Relaxed point defects in W3O8Zn3 (P213)

Each is one defect in a periodic cell, named by the atoms that it adds and removes. Nearby atoms may have rearranged, and its site needn't be the most stable one. Unless it was free, the lattice is the bulk crystal's, which may come from another functional.

Zn in place of one O atom (O63W24Zn25, charge +1, atomic moments summing to 0.9 μB), loosely relaxed in r2SCAN:
112
Lattice="8.5278 8.5278 0 8.5278 0 -8.5278 0 8.5278 -8.5278" pbc="T T T"
Zn 16.175 15.663 -15.642
Zn 10.45 10.455 -15.103
Zn 14.369 14.055 -14.641
O 11.581 11.563 -14.039
Zn 9.866 7.299 -13.908
O 9.474 9.347 -13.848
W 11.91 13.578 -13.823
O 7.675 7.404 -13.721
W 13.594 11.821 -13.728
W 7.465 9.458 -13.509
Zn 16.957 12.897 -12.881
Zn 12.708 8.45 -12.667
Zn 12.697 16.967 -12.668
W 11.675 11.823 -11.967
O 9.602 7.554 -11.924
W 9.258 9.566 -11.793
O 11.393 9.717 -11.815
O 11.907 13.883 -11.801
Zn 13.987 13.972 -11.83
W 7.545 7.734 -11.716
O 9.524 11.698 -11.652
O 7.516 5.599 -11.564
O 13.692 11.921 -11.644
O 7.225 9.756 -11.494
O 5.454 7.517 -11.435
Zn 10.894 6.603 -10.871
Zn 10.849 15.142 -10.864
Zn 6.124 10.88 -10.407
Zn 14.67 10.877 -10.397
O 9.743 5.543 -9.778
Zn 3.058 9.792 -9.782
O 11.511 11.829 -9.834
Zn 11.536 9.744 -9.746
O 9.431 9.879 -9.709
O 9.76 14.039 -9.734
W 9.459 3.527 -9.587
O 7.409 7.432 -9.597
O 3.268 7.718 -9.62
O 11.838 7.685 -9.604
W 7.715 5.304 -9.467
O 5.594 5.463 -9.486
O 5.07 9.595 -9.464
W 9.442 12.012 -9.547
O 13.597 9.601 -9.44
W 7.736 13.833 -9.439
O 7.418 3.289 -9.321
W 5.274 7.53 -9.29
W 13.833 7.555 -9.268
O 7.391 11.843 -9.323
Zn 4.318 12.655 -8.587
Zn 12.882 12.705 -8.62
Zn 8.585 8.58 -8.421
W 9.556 5.202 -7.755
O 11.686 9.442 -7.683
O 3.131 9.47 -7.705
W 9.556 13.709 -7.716
O 9.334 3.136 -7.585
O 9.888 7.292 -7.576
W 12.016 7.435 -7.557
W 3.475 7.469 -7.573
O 3.132 5.333 -7.458
O 11.664 5.341 -7.469
O 1.277 7.34 -7.545
W 5.182 9.256 -7.454
O 9.314 11.678 -7.538
O 7.55 5.062 -7.416
W 13.724 9.255 -7.438
O 5.203 2.853 -7.297
Zn 7.279 3.016 -7.26
O 5.481 7.219 -7.266
O 5.187 11.362 -7.315
Zn 7.252 11.492 -7.268
O 7.475 13.598 -7.321
O 7.335 0.795 -7.164
O 14.102 7.198 -7.212
O 7.27 9.422 -7.149
Zn 10.414 10.393 -6.611
Zn 6.607 6.151 -6.154
O 1.231 5.21 -5.607
O 9.739 5.165 -5.607
O 2.995 2.992 -5.536
O 3.347 7.15 -5.475
O 11.883 7.149 -5.468
Zn 9.748 7.234 -5.488
O 9.441 9.308 -5.379
O 5.341 1.053 -5.329
W 3.325 5.013 -5.324
O 5.33 9.577 -5.31
O 7.159 3.01 -5.19
W 5.019 3.191 -5.206
O 7.681 7.401 -5.178
O 7.182 11.553 -5.182
O 5.374 5.19 -5.056
W 7.435 9.452 -5.013
Zn 8.429 4.352 -4.338
W 3.197 3.314 -3.51
O 9.623 7.577 -3.452
O 2.888 1.23 -3.346
O 3.443 5.361 -3.321
W 9.281 9.587 -3.346
O 1.075 3.196 -3.203
O 5.199 3.433 -3.156
W 7.576 7.773 -3.185
Zn 5.499 5.494 -3.005
O 7.594 5.627 -2.975
O 7.262 9.792 -2.987
O 5.489 7.587 -2.857
O 3.024 3.347 -1.374
O 0.988 1.428 -1.287
O 7.451 7.478 -1.007
O 5.609 5.471 -0.91
Zn 0.213 0.253 -0.055

Zn in place of one O atom (O63W24Zn25, charge -1, atomic moments summing to 0.9 μB), loosely relaxed in r2SCAN:
112
Lattice="8.5278 8.5278 0 8.5278 0 -8.5278 0 8.5278 -8.5278" pbc="T T T"
Zn 8.605 8.627 -16.948
Zn 10.374 10.427 -15.145
Zn 15.203 14.651 -14.653
O 11.522 11.514 -14.074
Zn 9.716 7.246 -13.987
O 9.441 9.301 -13.909
W 11.857 13.536 -13.868
W 13.547 11.704 -13.757
O 7.661 7.405 -13.646
O 13.907 13.702 -13.623
W 7.456 9.459 -13.504
Zn 16.932 12.87 -12.856
Zn 12.684 8.389 -12.719
Zn 12.69 16.962 -12.676
W 11.732 11.847 -12.056
O 9.635 7.576 -11.958
W 9.303 9.589 -11.862
O 11.449 9.743 -11.914
O 11.975 13.887 -11.865
O 9.624 11.772 -11.764
O 13.736 11.955 -11.708
O 7.574 5.623 -11.556
W 7.575 7.732 -11.6
Zn 14.043 14.008 -11.569
O 7.28 9.807 -11.491
O 5.435 7.564 -11.414
Zn 10.883 6.622 -10.86
Zn 10.879 15.139 -10.939
Zn 6.126 10.859 -10.393
Zn 14.73 10.963 -10.411
Zn 11.745 9.847 -9.894
O 9.674 10.057 -9.908
O 11.595 11.918 -9.912
O 9.768 5.547 -9.755
Zn 2.96 9.766 -9.764
O 9.768 14.096 -9.786
W 9.475 3.516 -9.559
O 3.181 7.714 -9.63
O 11.855 7.706 -9.59
W 9.499 12.074 -9.624
O 5.543 5.467 -9.469
O 4.979 9.614 -9.49
O 13.668 9.641 -9.455
W 7.754 13.842 -9.479
O 7.411 3.468 -9.387
W 7.676 5.548 -9.417
O 7.441 11.826 -9.372
W 5.223 7.504 -9.314
W 13.883 7.574 -9.277
Zn 7.57 8.057 -8.716
Zn 4.356 12.656 -8.63
Zn 12.868 12.693 -8.584
Zn 9.679 8.706 -8.528
W 9.56 13.733 -7.769
W 9.549 5.189 -7.747
O 11.666 9.415 -7.689
O 3.115 9.461 -7.686
O 9.29 3.138 -7.562
O 1.297 7.287 -7.554
W 3.423 7.463 -7.577
O 9.356 11.674 -7.621
W 12.131 7.404 -7.529
W 5.167 9.254 -7.488
O 3.149 5.333 -7.442
O 11.8 5.279 -7.438
O 10.12 7.148 -7.441
W 13.766 9.277 -7.449
O 7.563 13.563 -7.431
O 5.174 2.875 -7.288
Zn 7.258 3.044 -7.301
O 7.548 5.047 -7.342
O 14.156 7.262 -7.261
O 5.185 11.385 -7.32
Zn 7.293 11.496 -7.313
O 5.407 7.208 -7.238
O 7.295 0.944 -7.134
O 7.155 9.463 -7.072
Zn 10.39 10.429 -6.6
Zn 6.588 6.162 -6.154
O 1.196 5.168 -5.63
O 9.766 5.174 -5.6
O 2.984 2.986 -5.527
O 3.282 7.136 -5.487
O 11.929 7.133 -5.459
Zn 9.764 7.257 -5.468
O 9.43 9.33 -5.366
O 5.315 1.066 -5.318
W 3.292 5.008 -5.311
O 5.276 9.575 -5.331
O 7.13 3.021 -5.181
W 5.006 3.194 -5.195
O 7.682 7.415 -5.202
O 7.15 11.547 -5.2
O 5.338 5.2 -5.052
W 7.422 9.461 -5.011
Zn 8.408 4.35 -4.371
W 3.179 3.303 -3.497
O 9.606 7.581 -3.459
O 2.863 1.221 -3.338
O 3.421 5.357 -3.309
W 9.255 9.585 -3.315
O 1.056 3.175 -3.208
W 7.557 7.761 -3.198
O 5.184 3.428 -3.144
Zn 5.486 5.486 -3.006
O 7.572 5.632 -3.036
O 7.234 9.786 -2.984
O 5.469 7.583 -2.88
O 3.033 3.317 -1.378
O 0.891 1.38 -1.217
O 7.455 7.45 -1.069
O 5.627 5.478 -0.933

Zn in place of one O atom (O63W24Zn25, charge -3, atomic moments summing to 1 μB), loosely relaxed in r2SCAN:
112
Lattice="8.5278 8.5278 0 8.5278 0 -8.5278 0 8.5278 -8.5278" pbc="T T T"
Zn 8.615 8.634 -16.947
Zn 10.372 10.427 -15.151
Zn 15.21 14.651 -14.648
O 11.518 11.512 -14.072
Zn 9.715 7.241 -13.985
O 9.462 9.288 -13.908
W 11.856 13.535 -13.869
W 13.544 11.704 -13.756
O 7.662 7.403 -13.635
O 13.905 13.704 -13.624
W 7.472 9.467 -13.508
Zn 16.933 12.862 -12.854
Zn 12.674 8.385 -12.731
Zn 12.693 16.967 -12.683
W 11.727 11.845 -12.056
O 9.638 7.563 -11.952
W 9.298 9.577 -11.863
O 11.45 9.742 -11.914
O 11.968 13.885 -11.865
O 9.623 11.775 -11.777
O 13.733 11.952 -11.708
O 7.567 5.606 -11.573
W 7.572 7.713 -11.573
Zn 14.033 14.01 -11.562
O 5.436 7.561 -11.451
O 7.283 9.808 -11.494
Zn 10.899 15.155 -10.919
Zn 10.888 6.623 -10.849
Zn 6.133 10.856 -10.394
Zn 14.732 10.97 -10.407
Zn 11.735 9.833 -9.887
O 9.678 10.072 -9.921
O 11.598 11.914 -9.916
O 9.766 5.541 -9.759
Zn 2.97 9.747 -9.774
O 9.77 14.1 -9.788
O 3.235 7.701 -9.627
O 11.868 7.705 -9.59
W 9.5 12.076 -9.623
W 9.478 3.516 -9.545
O 5.538 5.435 -9.476
O 4.982 9.641 -9.499
O 13.672 9.643 -9.465
W 7.752 13.847 -9.48
O 7.422 3.476 -9.404
W 7.646 5.582 -9.434
O 7.443 11.828 -9.377
W 5.317 7.516 -9.347
W 13.898 7.574 -9.285
Zn 7.6 8.11 -8.701
Zn 4.345 12.645 -8.637
Zn 12.861 12.702 -8.582
Zn 9.678 8.8 -8.419
W 9.548 5.183 -7.751
W 9.56 13.73 -7.771
O 11.696 9.423 -7.693
O 3.067 9.504 -7.743
W 3.413 7.482 -7.556
O 9.343 11.686 -7.619
O 9.258 3.13 -7.543
O 1.281 7.288 -7.548
W 12.133 7.399 -7.529
W 5.124 9.253 -7.499
W 13.777 9.268 -7.459
O 7.541 5.061 -7.352
O 3.138 5.301 -7.432
O 11.805 5.267 -7.436
O 10.137 7.136 -7.436
O 7.56 13.56 -7.432
O 5.181 2.875 -7.293
Zn 7.246 3.057 -7.312
O 14.165 7.257 -7.263
O 5.175 11.404 -7.311
Zn 7.285 11.474 -7.326
O 5.394 7.229 -7.218
O 7.311 0.946 -7.138
O 7.141 9.472 -7.035
Zn 10.373 10.422 -6.606
Zn 6.583 6.176 -6.166
O 1.19 5.158 -5.627
O 9.763 5.17 -5.599
O 2.98 2.973 -5.531
Zn 9.763 7.256 -5.474
O 3.268 7.105 -5.446
O 11.929 7.129 -5.449
O 9.433 9.32 -5.351
O 5.321 1.067 -5.324
W 3.288 5.001 -5.314
O 5.279 9.59 -5.3
O 7.122 3.033 -5.182
W 5.005 3.188 -5.2
O 7.686 7.412 -5.202
O 7.147 11.552 -5.194
O 5.336 5.197 -5.059
W 7.419 9.459 -5.002
Zn 8.405 4.347 -4.377
W 3.177 3.295 -3.499
O 9.607 7.573 -3.453
O 2.859 1.213 -3.346
O 3.419 5.347 -3.305
W 9.246 9.578 -3.312
O 1.057 3.168 -3.211
O 5.185 3.426 -3.151
W 7.556 7.756 -3.197
Zn 5.484 5.483 -3.013
O 7.568 5.63 -3.049
O 7.229 9.781 -2.973
O 5.465 7.577 -2.889
O 3.036 3.316 -1.394
O 0.887 1.378 -1.217
O 7.466 7.447 -1.076
O 5.629 5.469 -0.945

W in place of one Zn atom (O64W25Zn23, charge +2), loosely relaxed in r2SCAN:
112
Lattice="8.5278 8.5278 0 8.5278 0 -8.5278 0 8.5278 -8.5278" pbc="T T T"
Zn 8.683 8.633 -16.935
Zn 15.129 14.654 -14.707
O 11.469 11.453 -14.094
Zn 9.808 7.243 -14.049
O 9.542 9.212 -13.988
W 9.418 11.25 -13.947
W 11.85 13.517 -13.857
W 13.545 11.685 -13.778
O 7.605 7.444 -13.734
W 7.509 9.516 -13.694
O 13.88 13.689 -13.628
Zn 16.971 12.846 -12.882
Zn 12.718 8.418 -12.727
Zn 12.714 16.986 -12.691
W 11.756 11.832 -12.031
O 9.631 7.6 -11.887
W 9.396 9.625 -11.906
O 11.467 9.756 -11.851
O 9.567 11.795 -11.895
O 11.992 13.877 -11.855
W 7.626 7.77 -11.784
O 13.733 11.935 -11.723
O 7.637 5.62 -11.581
O 7.338 9.837 -11.648
Zn 14.06 14.022 -11.574
O 5.582 7.606 -11.493
Zn 10.911 15.153 -10.894
Zn 10.901 6.606 -10.85
Zn 6.21 10.856 -10.464
Zn 14.653 10.873 -10.429
O 11.537 11.871 -9.927
O 9.828 5.475 -9.751
O 9.465 9.908 -9.823
O 9.766 14.077 -9.789
O 7.542 7.436 -9.674
O 3.357 7.711 -9.666
Zn 3.03 9.772 -9.698
Zn 11.537 9.772 -9.746
O 11.83 7.712 -9.607
W 9.458 12.062 -9.586
W 9.499 3.449 -9.545
W 7.791 5.305 -9.5
O 5.669 5.461 -9.508
O 5.116 9.62 -9.503
O 7.431 3.305 -9.398
O 13.58 9.64 -9.447
W 7.741 13.873 -9.416
W 5.355 7.574 -9.313
W 13.834 7.59 -9.26
O 7.41 11.854 -9.336
Zn 4.336 12.671 -8.596
Zn 12.865 12.735 -8.649
Zn 8.628 8.619 -8.453
W 9.592 13.742 -7.762
W 9.571 5.163 -7.748
O 3.216 9.437 -7.704
O 11.647 9.458 -7.705
O 9.865 7.247 -7.554
O 1.37 7.27 -7.591
W 3.525 7.481 -7.604
W 12.012 7.457 -7.562
O 9.352 11.682 -7.611
O 9.359 3.096 -7.471
O 3.177 5.316 -7.451
W 5.212 9.273 -7.494
W 13.694 9.285 -7.453
Zn 7.144 3.039 -7.436
O 7.559 5.075 -7.449
O 11.682 5.317 -7.42
O 7.599 13.585 -7.393
O 5.155 2.905 -7.299
O 5.548 7.254 -7.298
O 5.208 11.422 -7.296
Zn 7.291 11.515 -7.299
O 7.272 0.971 -7.225
O 14.032 7.272 -7.236
O 7.341 9.452 -7.156
Zn 10.428 10.451 -6.625
Zn 6.62 6.188 -6.175
O 9.673 4.949 -5.585
O 1.232 5.196 -5.616
O 3.033 2.994 -5.518
O 3.346 7.146 -5.499
O 11.836 7.122 -5.46
Zn 9.8 7.369 -5.499
O 9.485 9.37 -5.358
O 5.347 9.589 -5.354
O 5.387 1.088 -5.339
W 3.331 5.028 -5.322
O 7.328 3.141 -5.224
W 5.029 3.225 -5.204
O 7.736 7.393 -5.167
O 7.136 11.561 -5.203
O 5.39 5.217 -5.053
W 7.481 9.48 -5.025
Zn 8.227 4.756 -4.242
W 3.224 3.307 -3.489
O 9.615 7.58 -3.425
O 2.909 1.234 -3.323
O 3.43 5.366 -3.316
W 9.299 9.599 -3.305
O 1.096 3.197 -3.151
O 5.23 3.457 -3.158
W 7.564 7.822 -3.17
O 7.274 9.831 -3.004
Zn 5.412 5.544 -2.947
O 7.472 5.744 -2.914
O 5.475 7.637 -2.864
O 3.043 3.318 -1.361
O 0.942 1.36 -1.226
O 7.432 7.486 -1.02
O 5.607 5.498 -0.874

W in place of one Zn atom (O64W25Zn23, charge +4), loosely relaxed in r2SCAN:
112
Lattice="8.5278 8.5278 0 8.5278 0 -8.5278 0 8.5278 -8.5278" pbc="T T T"
Zn 8.618 8.606 -16.938
Zn 10.443 10.406 -15.138
Zn 15.113 14.732 -14.659
O 11.526 11.536 -14.065
Zn 9.795 7.29 -14.024
O 9.451 9.376 -13.868
W 11.829 13.56 -13.867
O 7.705 7.442 -13.714
W 13.543 11.74 -13.734
O 13.876 13.741 -13.601
W 7.451 9.481 -13.549
Zn 17.006 12.876 -12.893
Zn 12.734 8.453 -12.691
Zn 12.695 16.96 -12.714
O 9.646 7.574 -11.989
W 11.71 11.857 -12.04
W 9.29 9.578 -11.853
O 11.958 13.902 -11.872
W 7.583 7.759 -11.751
O 11.412 9.759 -11.845
O 9.584 11.686 -11.692
O 13.709 11.979 -11.693
O 7.598 5.61 -11.556
Zn 14.002 14.032 -11.553
O 7.264 9.787 -11.515
O 5.53 7.59 -11.405
Zn 10.897 6.601 -10.9
Zn 10.925 15.153 -10.877
Zn 14.675 10.894 -10.463
Zn 6.161 10.939 -10.428
O 11.543 11.859 -9.897
O 9.786 5.452 -9.827
Zn 3.058 9.736 -9.781
Zn 11.671 9.819 -9.816
O 9.799 14.078 -9.778
O 9.349 9.898 -9.667
W 9.522 3.43 -9.595
O 3.411 7.632 -9.585
O 11.833 7.73 -9.647
W 9.47 12.081 -9.551
W 7.761 5.202 -9.545
O 5.625 5.489 -9.475
O 7.504 7.251 -9.47
O 13.653 9.631 -9.464
O 5.061 9.652 -9.492
W 7.769 13.886 -9.462
O 7.47 3.238 -9.375
W 5.389 7.597 -9.285
W 13.836 7.582 -9.285
O 7.421 11.88 -9.307
W 8.365 8.744 -8.555
Zn 4.359 12.732 -8.622
Zn 12.882 12.691 -8.619
W 9.588 5.167 -7.8
O 9.519 7.386 -7.819
O 11.663 9.508 -7.76
W 9.602 13.777 -7.751
O 9.397 3.152 -7.591
O 1.423 7.329 -7.575
W 11.996 7.513 -7.604
O 3.241 9.437 -7.621
O 9.308 11.717 -7.551
O 7.596 5.075 -7.485
O 3.224 5.383 -7.468
O 11.645 5.381 -7.494
W 3.556 7.457 -7.548
W 5.253 9.325 -7.488
W 13.724 9.3 -7.462
O 7.598 13.721 -7.404
O 5.216 2.896 -7.304
Zn 7.294 3.001 -7.29
O 5.602 7.303 -7.256
O 5.225 11.436 -7.31
O 13.981 7.265 -7.246
Zn 7.247 11.753 -7.204
O 7.291 0.915 -7.144
O 7.383 9.469 -7.12
Zn 10.421 10.443 -6.615
Zn 6.67 6.135 -6.163
O 9.729 5.22 -5.672
O 1.254 5.22 -5.624
O 3.014 3.003 -5.526
O 3.372 7.194 -5.516
O 11.801 7.176 -5.521
Zn 9.764 7.25 -5.41
O 5.354 9.607 -5.379
O 5.354 1.059 -5.331
W 3.336 5.023 -5.316
O 9.492 9.322 -5.342
O 7.188 3.018 -5.208
W 5.036 3.208 -5.215
O 7.705 7.434 -5.175
O 7.171 11.565 -5.175
O 5.387 5.202 -5.096
W 7.504 9.484 -4.97
Zn 8.438 4.356 -4.336
W 3.231 3.313 -3.507
O 9.635 7.577 -3.383
O 2.918 1.216 -3.319
O 3.468 5.365 -3.325
W 9.322 9.577 -3.294
O 1.09 3.166 -3.166
O 5.224 3.463 -3.172
W 7.587 7.767 -3.172
Zn 5.521 5.517 -3.029
O 7.602 5.638 -3.013
O 7.296 9.797 -2.976
O 5.508 7.612 -2.884
O 3.048 3.306 -1.34
O 1.006 1.316 -1.197
O 7.444 7.471 -1.054
O 5.632 5.514 -0.92

W in place of one Zn atom (O64W25Zn23, charge -2, atomic moments summing to 1.9 μB), loosely relaxed in r2SCAN:
112
Lattice="8.5278 8.5278 0 8.5278 0 -8.5278 0 8.5278 -8.5278" pbc="T T T"
Zn 8.621 8.646 -16.935
Zn 10.418 10.483 -15.164
Zn 15.238 14.723 -14.72
O 11.57 11.551 -14.069
Zn 9.8 7.309 -13.92
O 9.555 9.333 -13.934
O 7.808 7.42 -13.802
W 13.574 11.772 -13.762
W 11.941 13.55 -13.837
O 14.046 13.786 -13.556
W 7.54 9.461 -13.521
W 11.691 11.782 -11.986
O 11.545 9.662 -11.862
W 9.421 9.774 -11.9
O 7.776 5.484 -11.839
W 7.392 7.555 -11.775
O 9.495 7.7 -11.805
O 12.111 13.891 -11.776
O 9.546 11.913 -11.67
O 13.788 11.994 -11.692
O 7.368 9.662 -11.473
W 14.272 14.12 -11.521
O 5.289 7.633 -11.353
Zn 10.783 6.629 -10.877
Zn 10.941 15.145 -10.899
Zn 6.227 10.819 -10.479
Zn 14.684 10.85 -10.432
O 11.556 11.823 -9.874
O 9.6 5.576 -9.79
Zn 11.537 9.715 -9.774
O 9.797 14.079 -9.783
W 7.503 5.325 -9.735
Zn 2.988 9.821 -9.748
O 9.498 9.928 -9.742
W 9.396 3.543 -9.575
O 7.359 7.475 -9.565
O 11.851 7.665 -9.627
O 3.251 7.752 -9.587
W 9.477 12.051 -9.58
O 13.591 9.617 -9.47
O 5.062 9.658 -9.459
W 7.77 13.859 -9.465
O 5.411 5.512 -9.428
O 7.433 11.848 -9.371
O 7.336 3.308 -9.318
W 13.858 7.572 -9.275
W 5.257 7.615 -9.249
Zn 12.797 12.643 -8.56
Zn 4.343 12.682 -8.627
Zn 8.623 8.573 -8.498
W 9.643 5.165 -7.757
W 9.584 13.753 -7.762
O 3.143 9.519 -7.71
O 11.7 9.466 -7.708
O 9.268 3.141 -7.562
O 7.587 5.248 -7.605
O 1.347 7.305 -7.567
O 9.917 7.309 -7.599
W 12.046 7.455 -7.577
O 9.349 11.692 -7.563
O 11.753 5.343 -7.453
W 3.459 7.506 -7.546
W 13.755 9.283 -7.461
O 3.179 5.363 -7.431
W 5.189 9.305 -7.445
O 7.581 13.566 -7.425
O 5.186 2.898 -7.283
Zn 7.264 3.096 -7.279
O 14.072 7.259 -7.256
O 5.207 11.414 -7.329
Zn 7.281 11.505 -7.33
O 7.299 0.955 -7.152
O 5.476 7.278 -7.219
O 7.305 9.426 -7.178
Zn 10.425 10.404 -6.641
Zn 6.643 6.14 -6.214
O 1.266 5.209 -5.651
O 9.785 5.17 -5.623
O 2.996 2.998 -5.527
O 3.317 7.149 -5.455
Zn 9.782 7.234 -5.526
O 11.889 7.16 -5.483
O 9.491 9.307 -5.377
O 5.328 1.095 -5.334
W 3.326 5.024 -5.309
O 5.365 9.573 -5.337
O 7.137 3.073 -5.193
W 5.024 3.205 -5.193
O 7.73 7.376 -5.207
O 7.177 11.503 -5.249
O 5.379 5.22 -5.065
W 7.478 9.427 -5.04
Zn 8.551 12.707 -4.54
Zn 8.41 4.401 -4.396
Zn 4.242 8.386 -4.176
Zn 12.648 8.491 -4.225
W 3.195 3.324 -3.494
O 9.657 7.558 -3.452
O 2.892 1.239 -3.322
O 3.425 5.385 -3.297
W 9.293 9.567 -3.321
O 1.092 3.148 -3.231
W 7.599 7.746 -3.203
O 5.214 3.436 -3.136
Zn 5.497 5.491 -2.996
O 7.584 5.633 -3.015
O 7.266 9.77 -3.02
O 5.522 7.571 -2.879
O 3.008 3.363 -1.385
O 0.911 1.377 -1.235
O 7.466 7.461 -1.064
O 5.635 5.484 -0.918

W in place of one Zn atom (O64W25Zn23, charge -4), loosely relaxed in r2SCAN:
112
Lattice="8.5278 8.5278 0 8.5278 0 -8.5278 0 8.5278 -8.5278" pbc="T T T"
Zn 8.844 8.909 -16.686
W 9.966 10.455 -14.808
Zn 15.107 14.691 -14.771
O 11.565 11.595 -14.11
Zn 9.704 7.015 -13.943
O 9.456 8.895 -13.897
W 11.891 13.609 -13.866
O 7.668 7.264 -13.728
W 13.576 11.764 -13.745
W 7.409 9.357 -13.602
O 13.934 13.767 -13.576
Zn 8.795 12.242 -13.436
Zn 16.884 12.898 -12.863
Zn 12.704 8.436 -12.711
Zn 12.675 16.956 -12.67
W 11.751 11.89 -12.051
W 9.32 9.682 -11.983
O 9.573 7.63 -11.879
O 11.46 9.791 -11.915
O 11.997 13.943 -11.85
W 7.527 7.758 -11.728
O 13.76 11.983 -11.68
O 7.261 9.796 -11.592
O 9.676 11.826 -11.639
O 7.551 5.616 -11.533
Zn 14.038 14.055 -11.513
O 5.407 7.598 -11.346
Zn 10.915 6.661 -10.967
Zn 10.909 15.192 -10.865
Zn 6.16 10.872 -10.47
Zn 14.741 10.944 -10.36
O 9.751 5.613 -9.869
O 11.584 11.891 -9.913
Zn 11.512 9.806 -9.819
O 9.442 9.927 -9.825
O 9.797 14.079 -9.793
W 9.523 3.57 -9.666
O 11.82 7.758 -9.7
Zn 2.999 9.82 -9.65
O 3.289 7.755 -9.574
W 9.455 12.057 -9.613
O 7.415 7.445 -9.541
O 13.592 9.666 -9.494
W 7.761 13.898 -9.497
W 7.771 5.31 -9.436
O 5.634 5.464 -9.409
O 5.062 9.65 -9.439
O 7.402 11.878 -9.398
W 13.83 7.608 -9.311
O 7.507 3.263 -9.209
W 5.308 7.583 -9.243
Zn 4.385 12.707 -8.625
Zn 12.885 12.671 -8.59
Zn 8.601 8.671 -8.515
W 9.66 5.306 -7.83
O 11.59 9.507 -7.782
W 9.576 13.725 -7.777
O 9.937 3.323 -7.729
O 9.859 7.373 -7.627
W 11.984 7.5 -7.64
O 3.159 9.492 -7.566
O 9.295 11.665 -7.605
O 11.794 5.397 -7.504
O 1.424 7.193 -7.548
W 3.504 7.47 -7.526
W 13.663 9.291 -7.49
O 7.704 5.012 -7.366
O 3.193 5.309 -7.446
W 5.2 9.283 -7.429
O 7.565 13.597 -7.449
O 5.155 2.87 -7.303
O 13.972 7.254 -7.294
O 5.219 11.437 -7.303
Zn 7.278 11.545 -7.32
Zn 7.633 2.793 -7.161
O 5.545 7.258 -7.208
O 7.307 9.47 -7.16
O 7.06 0.748 -7.125
Zn 10.373 10.422 -6.646
Zn 6.697 6.096 -6.144
O 9.877 5.317 -5.725
O 1.199 5.083 -5.63
O 2.934 2.989 -5.535
O 3.338 7.131 -5.455
O 11.862 7.206 -5.514
Zn 9.758 7.294 -5.481
O 9.472 9.32 -5.375
O 5.216 1.051 -5.342
W 3.317 4.995 -5.332
O 5.339 9.618 -5.322
O 6.94 2.946 -5.154
W 4.976 3.165 -5.232
O 7.701 7.426 -5.179
O 7.164 11.574 -5.213
O 5.364 5.18 -5.111
W 7.469 9.478 -5.012
W 3.183 3.317 -3.513
O 9.64 7.604 -3.421
O 2.889 1.237 -3.313
O 3.474 5.37 -3.33
W 9.292 9.61 -3.32
O 1.052 3.224 -3.243
O 5.18 3.435 -3.169
W 7.584 7.798 -3.157
Zn 5.558 5.481 -3.063
O 7.551 5.735 -2.962
O 7.267 9.842 -2.994
O 5.483 7.627 -2.908
O 3.084 3.39 -1.405
O 0.996 1.464 -1.33
O 7.445 7.523 -1.03
O 5.623 5.513 -0.941

W in place of one Zn atom (O64W25Zn23, charge +1, atomic moments summing to 0.9 μB), loosely relaxed in r2SCAN:
112
Lattice="8.5278 8.5278 0 8.5278 0 -8.5278 0 8.5278 -8.5278" pbc="T T T"
Zn 8.687 8.633 -16.928
Zn 15.142 14.664 -14.7
O 11.485 11.465 -14.076
Zn 9.793 7.239 -14.042
O 9.537 9.221 -13.988
W 9.398 11.245 -13.933
W 11.855 13.515 -13.851
O 7.659 7.427 -13.761
W 13.553 11.695 -13.765
W 7.494 9.499 -13.688
O 13.886 13.701 -13.63
Zn 16.968 12.862 -12.877
Zn 12.71 8.422 -12.732
Zn 12.716 16.977 -12.685
W 11.776 11.839 -12.029
O 9.658 7.589 -11.938
W 9.402 9.617 -11.897
O 12.001 13.888 -11.852
W 7.633 7.794 -11.786
O 11.48 9.758 -11.844
O 9.596 11.793 -11.844
O 13.757 11.964 -11.714
O 7.635 5.635 -11.583
O 7.345 9.843 -11.639
Zn 14.069 14.046 -11.575
O 5.553 7.614 -11.471
Zn 10.89 6.614 -10.86
Zn 10.917 15.157 -10.893
Zn 6.209 10.854 -10.466
Zn 14.657 10.879 -10.427
O 11.55 11.873 -9.916
O 9.822 5.485 -9.755
O 9.476 9.909 -9.804
O 9.768 14.078 -9.792
O 7.517 7.446 -9.651
O 3.347 7.72 -9.66
Zn 3.021 9.782 -9.691
Zn 11.542 9.775 -9.746
W 9.493 3.46 -9.551
O 11.829 7.71 -9.611
W 9.464 12.057 -9.594
W 7.784 5.316 -9.499
O 5.662 5.471 -9.5
O 5.106 9.631 -9.499
O 13.586 9.635 -9.452
O 7.425 3.31 -9.391
W 7.745 13.87 -9.419
W 5.351 7.583 -9.311
W 13.833 7.585 -9.264
O 7.415 11.851 -9.34
Zn 4.333 12.668 -8.592
Zn 12.874 12.735 -8.644
Zn 8.626 8.616 -8.457
W 9.564 5.163 -7.752
W 9.594 13.74 -7.764
O 3.211 9.443 -7.7
O 11.651 9.455 -7.705
O 1.375 7.268 -7.592
O 9.87 7.255 -7.554
W 3.524 7.486 -7.6
W 12.011 7.453 -7.566
O 9.355 11.681 -7.613
O 9.334 3.101 -7.501
O 3.18 5.317 -7.453
W 5.209 9.277 -7.492
W 13.698 9.28 -7.456
Zn 7.167 3.024 -7.427
O 7.554 5.071 -7.448
O 11.682 5.317 -7.42
O 7.598 13.58 -7.397
O 5.157 2.898 -7.302
O 5.546 7.26 -7.291
O 5.21 11.423 -7.295
Zn 7.292 11.516 -7.299
O 7.267 0.949 -7.228
O 14.031 7.263 -7.24
O 7.34 9.454 -7.154
Zn 10.426 10.447 -6.628
Zn 6.619 6.181 -6.18
O 9.671 4.95 -5.582
O 1.238 5.177 -5.626
O 3.028 2.99 -5.521
O 3.347 7.141 -5.502
O 11.831 7.126 -5.465
Zn 9.795 7.355 -5.502
O 9.486 9.363 -5.359
O 5.365 1.081 -5.347
W 3.328 5.023 -5.324
O 5.353 9.592 -5.35
O 7.267 3.132 -5.237
W 5.028 3.22 -5.209
O 7.733 7.39 -5.171
O 7.151 11.558 -5.202
O 5.387 5.217 -5.054
W 7.482 9.478 -5.026
Zn 8.216 4.712 -4.236
W 3.222 3.305 -3.494
O 9.615 7.576 -3.428
O 2.905 1.233 -3.322
O 3.427 5.364 -3.317
W 9.298 9.596 -3.306
O 1.095 3.192 -3.165
O 5.228 3.456 -3.16
W 7.564 7.817 -3.173
Zn 5.411 5.54 -2.952
O 7.271 9.827 -3.004
O 7.477 5.736 -2.921
O 5.474 7.632 -2.87
O 3.043 3.325 -1.366
O 0.937 1.359 -1.231
O 7.433 7.483 -1.025
O 5.608 5.493 -0.879
